Relaxed crystal structures

BaNiS2 (P4/nmm), relaxed in PBE:
{"group": "P4/nmm", "origin": 2, "cell": {"a": 4.414, "c": 8.959}, "sites": [["Ba", "2c", 0.25, 0.25, 0.1975], ["Ni", "2c", 0.25, 0.25, 0.5848], ["S", "2c", 0.25, 0.25, 0.8425], ["S", "2b", 0.75, 0.25, 0.5]]}

Ni3Sn2S2 (R-3m), relaxed in PBE:
{"group": "R-3m", "cell": {"a": 5.562, "c": 13.209}, "sites": [["Ni", "9d", 0.5, 0, 0.5], ["Sn", "3a", 0, 0, 0], ["Sn", "3b", 0, 0, 0.5], ["S", "6c", 0, 0, 0.2786]]}

NiPdS2 (P42/m), relaxed in PBE:
{"group": "P4_2/m", "cell": {"a": 6.254, "c": 6.636}, "sites": [["Ni", "2e", 0, 0, 0.25], ["Ni", "2c", 0, 0.5, 0], ["Pd", "4j", 0.4679, 0.2501, 0], ["S", "8k", 0.1774, 0.3062, 0.2209]]}

NiPdS2 (Pmmm), relaxed in PBE:
{"group": "Pmmm", "cell": {"a": 3.323, "b": 3.552, "c": 5.966}, "sites": [["Ni", "1b", 0.5, 0, 0], ["Pd", "1g", 0, 0.5, 0.5], ["S", "2q", 0, 0, 0.2394]]}

NiPtS2 (P42/m), relaxed in PBE:
{"group": "P4_2/m", "cell": {"a": 6.236, "c": 6.629}, "sites": [["Ni", "2e", 0, 0, 0.25], ["Ni", "2c", 0, 0.5, 0], ["Pt", "4j", 0.4712, 0.2517, 0], ["S", "8k", 0.1812, 0.3057, 0.2208]]}

Ni3PdS4 (P42/m), relaxed in PBE:
{"group": "P4_2/m", "cell": {"a": 6.216, "c": 6.367}, "sites": [["Ni", "2e", 0, 0, 0.25], ["Pd", "2c", 0, 0.5, 0], ["Ni", "4j", 0.4772, 0.2584, 0], ["S", "8k", 0.2051, 0.2965, 0.233]]}

Ni3PdS4 (P42/m), relaxed in PBE:
{"group": "P4_2/m", "cell": {"a": 6.288, "c": 6.25}, "sites": [["Pd", "2e", 0, 0, 0.25], ["Ni", "2c", 0, 0.5, 0], ["Ni", "4j", 0.4623, 0.2708, 0], ["S", "8k", 0.1956, 0.3241, 0.2284]]}

Ni3PtS4 (P42/m), relaxed in PBE:
{"group": "P4_2/m", "cell": {"a": 6.273, "c": 6.244}, "sites": [["Pt", "2e", 0, 0, 0.25], ["Ni", "2c", 0, 0.5, 0], ["Ni", "4j", 0.4641, 0.2684, 0], ["S", "8k", 0.1952, 0.3219, 0.2284]]}

NiPdS2 (Pm), relaxed in PBE:
{"group": "Pm", "cell": {"a": 6.368, "b": 6.42, "c": 6.355, "beta": 90.13}, "sites": [["Pd", "2c", 0, 0.25, 0], ["Ni", "1a", 0.505, 0, 0.994], ["Ni", "1b", 0.9906, 0.5, 0.4984], ["Pd", "1a", 0.2656, 0, 0.4568], ["Ni", "1a", 0.7369, 0, 0.5346], ["Pd", "1b", 0.4642, 0.5, 0.7293], ["Ni", "1b", 0.5417, 0.5, 0.2586], ["S", "2c", 0.3302, 0.2345, 0.1793], ["S", "2c", 0.686, 0.2167, 0.8034], ["S", "2c", 0.1791, 0.2761, 0.6773], ["S", "2c", 0.8037, 0.2729, 0.3208]]}
